Relaxed structures from a DFT study of C on O's site in a stack of amorphous SiO2 between Ru(0001) electrodes with 1.1 more O per nm²

They can include metastable forms and reference structures, such as a clean host or a free molecule. Learned potentials proposed many of the starting structures, and made any amorphous part.

A periodic cell (CO73Ru75Si36), relaxed in r2SCAN:
185
Lattice="9.7515 0 0 0.3751 9.7442 0 0.5397 -0.2174 29.5115" pbc="T T T"
Ru 2.263 1.039 0.008
Ru 7.542 2.339 0.04
Ru 0.398 3.011 0.001
Ru 3.074 3.638 0.03
Ru 5.692 4.273 0.041
Ru 8.318 4.888 0.004
Ru 1.24 5.584 0.038
Ru 3.773 6.169 0.009
Ru 4.578 8.756 0.034
Ru 9.438 0.323 0.051
Ru 6.449 6.831 0.051
Ru 9.074 7.526 0.061
Ru 1.936 8.21 0.072
Ru 7.2 9.439 0.053
Ru 3.804 0.581 2.062
Ru 6.431 1.235 2.053
Ru 9.068 1.878 2.092
Ru 1.928 2.539 2.05
Ru 4.552 3.172 2.063
Ru 7.184 3.83 2.08
Ru 9.808 4.468 2.087
Ru 2.692 5.121 2.099
Ru 5.316 5.782 2.078
Ru 7.93 6.431 2.087
Ru 0.78 7.06 2.13
Ru 3.453 7.715 2.106
Ru 6.069 8.371 2.096
Ru 8.699 9.02 2.098
Ru 1.555 9.685 2.095
Ru 9.442 0.364 4.242
Ru 2.324 1.017 4.226
Ru 4.953 1.647 4.221
Ru 7.569 2.303 4.231
Ru 0.443 2.951 4.243
Ru 3.065 3.598 4.227
Ru 5.686 4.247 4.205
Ru 8.32 4.909 4.226
Ru 1.2 5.546 4.215
Ru 3.823 6.204 4.238
Ru 6.443 6.849 4.234
Ru 1.943 8.153 4.236
Ru 4.575 8.801 4.234
Ru 7.19 9.457 4.223
Ru 9.072 7.511 4.251
Ru 7.948 6.403 6.329
Ru 3.814 0.571 6.373
Ru 6.429 1.205 6.38
Ru 9.072 1.868 6.389
Ru 1.949 2.507 6.372
Ru 4.566 3.15 6.379
Ru 7.193 3.816 6.389
Ru 9.813 4.464 6.38
Ru 2.69 5.103 6.377
Ru 5.323 5.749 6.378
Ru 0.822 7.051 6.389
Ru 3.451 7.716 6.376
Ru 6.076 8.363 6.407
Ru 8.682 9.021 6.38
Ru 1.566 9.658 6.387
Ru 9.469 0.351 8.439
Ru 2.317 0.995 8.438
Ru 4.947 1.637 8.432
Ru 7.552 2.328 8.43
Ru 0.469 2.978 8.441
Ru 3.07 3.59 8.43
Ru 5.648 4.192 8.425
Ru 1.239 5.52 8.423
Ru 3.826 6.182 8.436
Ru 1.98 8.139 8.428
Ru 4.579 8.783 8.442
Ru 8.356 4.746 8.492
Ru 6.331 6.839 8.469
Ru 9.144 7.58 8.466
Ru 7.203 9.436 8.503
C 7.935 6.307 9.555
O 8.279 8.833 10.263
Si 8.165 7.386 11.033
O 9.59 7.091 11.789
O 6.926 7.19 12.064
O 5.429 9.231 12.555
O 2.601 0.812 12.901
O 4.378 6.753 12.941
O 1.889 5.865 13.042
Si 5.717 7.679 13.005
Si 0.731 7.021 13.128
Si 4.135 0.483 13.431
O 1.493 8.415 13.424
Si 3.344 5.827 13.798
O 4.908 1.836 13.861
O 4.069 4.381 13.988
Si 2.356 9.569 14.095
O 9.421 6.866 14.338
O 6.237 7.613 14.525
O 3.891 9.251 14.634
O 10.116 2.88 14.733
O 7.923 4.591 14.741
Si 4.352 3.027 14.837
O 1.195 0.549 15.305
O 2.956 6.383 15.279
O 2.943 2.526 15.417
Si 8.677 5.947 15.403
Si 8.989 3.666 15.569
Si 1.438 2.106 15.694
O 5.368 3.182 16.091
Si 6.287 7.452 16.119
O 9.728 5.008 16.222
O 7.722 6.76 16.396
O 5.095 6.53 16.728
O 8.466 2.673 16.762
Si 3.47 6.71 16.765
O 6.271 8.902 16.803
O 3.142 8.244 17.173
O 1.174 2.512 17.25
Si 5.594 2.864 17.673
O 2.734 5.818 17.92
O 6.291 1.427 17.972
Si 9.514 2.741 18.045
Si 5.818 -0.087 18.221
O 6.535 3.971 18.348
O 4.151 2.92 18.403
O 9.157 4.167 18.745
Si 3.395 8.796 18.676
O 4.3 0.007 18.755
O 1.747 -0.076 19.07
O 9.563 1.652 19.245
Si 7.673 4.581 19.294
O 7.345 6.158 19.283
O 7.026 8.832 19.324
Si 2.816 6.105 19.541
O 3.677 7.495 19.633
Si 3.617 3.177 19.902
Si 1.175 1.122 19.978
O 2.227 2.362 20.122
Si 7.518 7.525 20.119
O 3.436 4.764 20.169
O 1.513 6.421 20.431
O 9.09 7.713 20.354
O 7.651 3.966 20.795
O 4.763 2.756 20.98
O 0.834 0.446 21.389
Si 10.044 6.897 21.364
O 6.777 7.298 21.548
O 9.374 5.564 22.002
Si 8.469 4.229 22.159
O 3.606 1.046 22.45
Si 4.644 2.285 22.512
O 9.377 2.962 22.64
O 10.272 7.939 22.583
Si 1.276 9.365 22.77
Si 6.692 7.912 23.039
O 7.746 9.173 23.088
O 5.984 1.667 23.165
O 5.21 8.515 23.242
O 7.351 4.413 23.301
O 2.684 8.773 23.281
O 4.109 3.49 23.457
Si 4.039 9.567 23.506
O 0.525 0.759 23.878
Si 6.935 0.685 24.03
Si 9.494 2.169 24.066
O 6.938 6.798 24.195
O 8.053 1.675 24.607
Si 7.044 5.237 24.646
O 3.778 0.55 24.949
Si 4.179 4.117 24.948
O 3.203 5.378 25.103
O 10.095 3.179 25.185
O 6.278 -0.12 25.259
O 5.678 4.63 25.273
O 8.2 4.994 25.74
O 3.656 2.975 26.015
Si 9.604 4.345 26.244
O 0.892 5.596 26.24
Si 3.813 1.408 26.305
O 2.693 7.653 26.316
Si 2.444 6.031 26.384
Si 6.335 9.506 26.827
O 5.254 1.249 27.119
O 2.724 0.561 27.209
O 5.05 8.503 27.197
Si 3.348 8.616 27.477
O 7.68 9.148 27.569
O 9.469 3.688 27.725
O 3.024 5.426 27.786
Ru 5.457 1.485 29.499

A periodic cell (CO73Ru75Si36), relaxed in r2SCAN:
185
Lattice="9.7515 0 0 0.3751 9.7442 0 0.5397 -0.2174 29.5115" pbc="T T T"
Ru 4.685 1.817 0.042
Ru 8.101 5.016 0.042
Ru 9.208 0.458 0.106
Ru 2.04 1.157 0.051
Ru 7.307 2.454 0.107
Ru 0.15 3.124 0.059
Ru 2.839 3.773 0.082
Ru 5.468 4.404 0.104
Ru 1.007 5.711 0.096
Ru 3.543 6.296 0.081
Ru 6.208 6.952 0.114
Ru 8.843 7.648 0.12
Ru 1.71 8.335 0.11
Ru 4.357 8.883 0.097
Ru 6.972 9.561 0.141
Ru 3.561 0.711 2.119
Ru 6.182 1.365 2.124
Ru 1.687 2.657 2.103
Ru 4.318 3.302 2.116
Ru 6.943 3.969 2.142
Ru 9.57 4.607 2.142
Ru 5.074 5.908 2.14
Ru 7.683 6.554 2.148
Ru 0.94 0.072 2.151
Ru 8.829 2.006 2.151
Ru 2.443 5.257 2.173
Ru 0.538 7.189 2.178
Ru 3.207 7.848 2.161
Ru 5.829 8.495 2.17
Ru 8.46 9.154 2.161
Ru 9.187 0.506 4.298
Ru 2.064 1.154 4.298
Ru 4.687 1.79 4.278
Ru 7.309 2.437 4.278
Ru 9.941 3.092 4.298
Ru 2.815 3.728 4.272
Ru 5.439 4.386 4.297
Ru 8.066 5.04 4.301
Ru 0.937 5.687 4.303
Ru 3.564 6.336 4.305
Ru 6.189 6.979 4.31
Ru 8.812 7.639 4.306
Ru 1.685 8.281 4.303
Ru 4.31 8.944 4.286
Ru 6.937 9.587 4.3
Ru 0.923 0.054 6.437
Ru 3.551 0.706 6.437
Ru 6.171 1.353 6.446
Ru 1.665 2.653 6.443
Ru 4.298 3.302 6.444
Ru 9.566 4.6 6.403
Ru 5.054 5.901 6.44
Ru 3.166 7.851 6.445
Ru 5.796 8.5 6.447
Ru 8.425 9.16 6.418
Ru 8.809 2.017 6.458
Ru 6.912 3.936 6.452
Ru 2.416 5.241 6.451
Ru 7.675 6.561 6.465
Ru 0.546 7.201 6.452
Ru 9.182 0.518 8.497
Ru 2.04 1.166 8.507
Ru 4.667 1.787 8.495
Ru 7.25 2.394 8.494
Ru 2.836 3.705 8.495
Ru 5.392 4.377 8.496
Ru 7.941 5.04 8.518
Ru 3.538 6.328 8.503
Ru 6.149 7.004 8.505
Ru 1.682 8.279 8.508
Ru 4.278 8.926 8.492
Ru 6.928 9.58 8.502
Ru 9.918 3.015 8.601
Ru 0.976 5.753 8.571
Ru 8.737 7.638 8.606
C 9.558 4.624 9.739
O 8.753 5.024 10.739
Si 8.615 6.807 10.876
O 9.978 7.083 11.758
O 7.287 6.918 11.87
O 5.862 9.031 12.539
O 4.73 6.591 12.825
O 3.012 0.591 12.861
Si 6.127 7.44 12.875
O 2.227 5.718 12.968
Si 1.085 6.89 13.104
Si 4.543 0.273 13.41
O 1.88 8.242 13.468
Si 3.698 5.666 13.694
O 4.424 4.216 13.849
O 5.254 1.659 13.852
Si 2.754 9.407 14.093
O 9.74 6.71 14.281
O 6.618 7.323 14.41
O 0.599 2.697 14.648
O 4.288 9.076 14.634
O 8.19 4.47 14.663
Si 4.646 2.886 14.754
O 3.319 6.185 15.193
O 1.57 0.421 15.265
O 3.199 2.464 15.3
Si 8.968 5.807 15.341
Si 9.242 3.518 15.478
Si 1.715 1.995 15.617
Si 6.6 7.313 16.023
O 5.597 3.085 16.051
O 10.013 4.841 16.136
O 8.024 6.612 16.363
O 6.604 8.807 16.622
O 8.704 2.554 16.686
O 5.374 6.485 16.702
Si 3.738 6.571 16.692
O 3.275 8.082 17.075
O 1.422 2.414 17.168
Si 5.819 2.75 17.628
O 2.999 5.675 17.848
O 6.508 1.305 17.889
Si 9.755 2.65 17.959
Si 6.407 9.526 18.055
O 6.775 3.845 18.29
O 4.391 2.817 18.391
O 4.488 -0.125 18.507
Si 3.577 8.674 18.557
O 9.381 4.071 18.674
O 2.339 9.553 19.039
O 9.781 1.55 19.148
O 7.162 8.681 19.197
Si 7.897 4.453 19.252
O 7.508 6.015 19.311
Si 3.004 6.01 19.468
O 3.877 7.396 19.54
Si 1.371 1.022 19.917
Si 3.809 3.089 19.868
O 2.424 2.258 20.056
O 3.592 4.673 20.132
Si 7.664 7.431 20.065
O 1.688 6.365 20.344
O 9.241 7.631 20.262
O 7.88 3.798 20.737
O 4.911 2.69 21.001
O 0.973 0.399 21.34
Si 10.2 6.822 21.274
O 6.918 7.319 21.509
O 9.527 5.488 21.915
Si 8.601 4.171 22.129
O 3.654 1.039 22.467
Si 4.694 2.276 22.54
O 10.372 7.879 22.496
O 9.477 2.939 22.729
Si 1.353 9.313 22.722
Si 6.766 7.903 23.007
O 7.796 9.174 23.149
O 7.405 4.426 23.179
O 5.283 8.514 23.205
O 5.993 1.672 23.286
O 2.755 8.728 23.262
O 4.098 3.511 23.416
Si 4.095 9.542 23.502
O 0.552 0.679 23.845
Si 6.955 0.66 24.108
Si 9.553 2.093 24.122
O 6.978 6.769 24.15
Si 7.082 5.195 24.557
O 8.103 1.626 24.663
Si 4.19 4.121 24.918
O 3.779 0.5 24.963
O 5.716 4.586 25.185
O 3.261 5.406 25.168
O 6.275 -0.138 25.332
O 10.145 3.06 25.292
O 8.232 4.913 25.645
O 3.633 2.972 25.957
O 0.893 5.531 26.22
Si 3.746 1.409 26.289
Si 9.599 4.287 26.257
Si 2.421 6.013 26.423
O 2.611 7.643 26.38
Si 6.237 9.52 26.883
O 5.164 1.269 27.148
O 2.614 0.605 27.181
O 4.93 8.546 27.261
Si 3.218 8.671 27.514
O 7.552 9.145 27.674
O 9.364 3.75 27.775
O 2.92 5.419 27.867
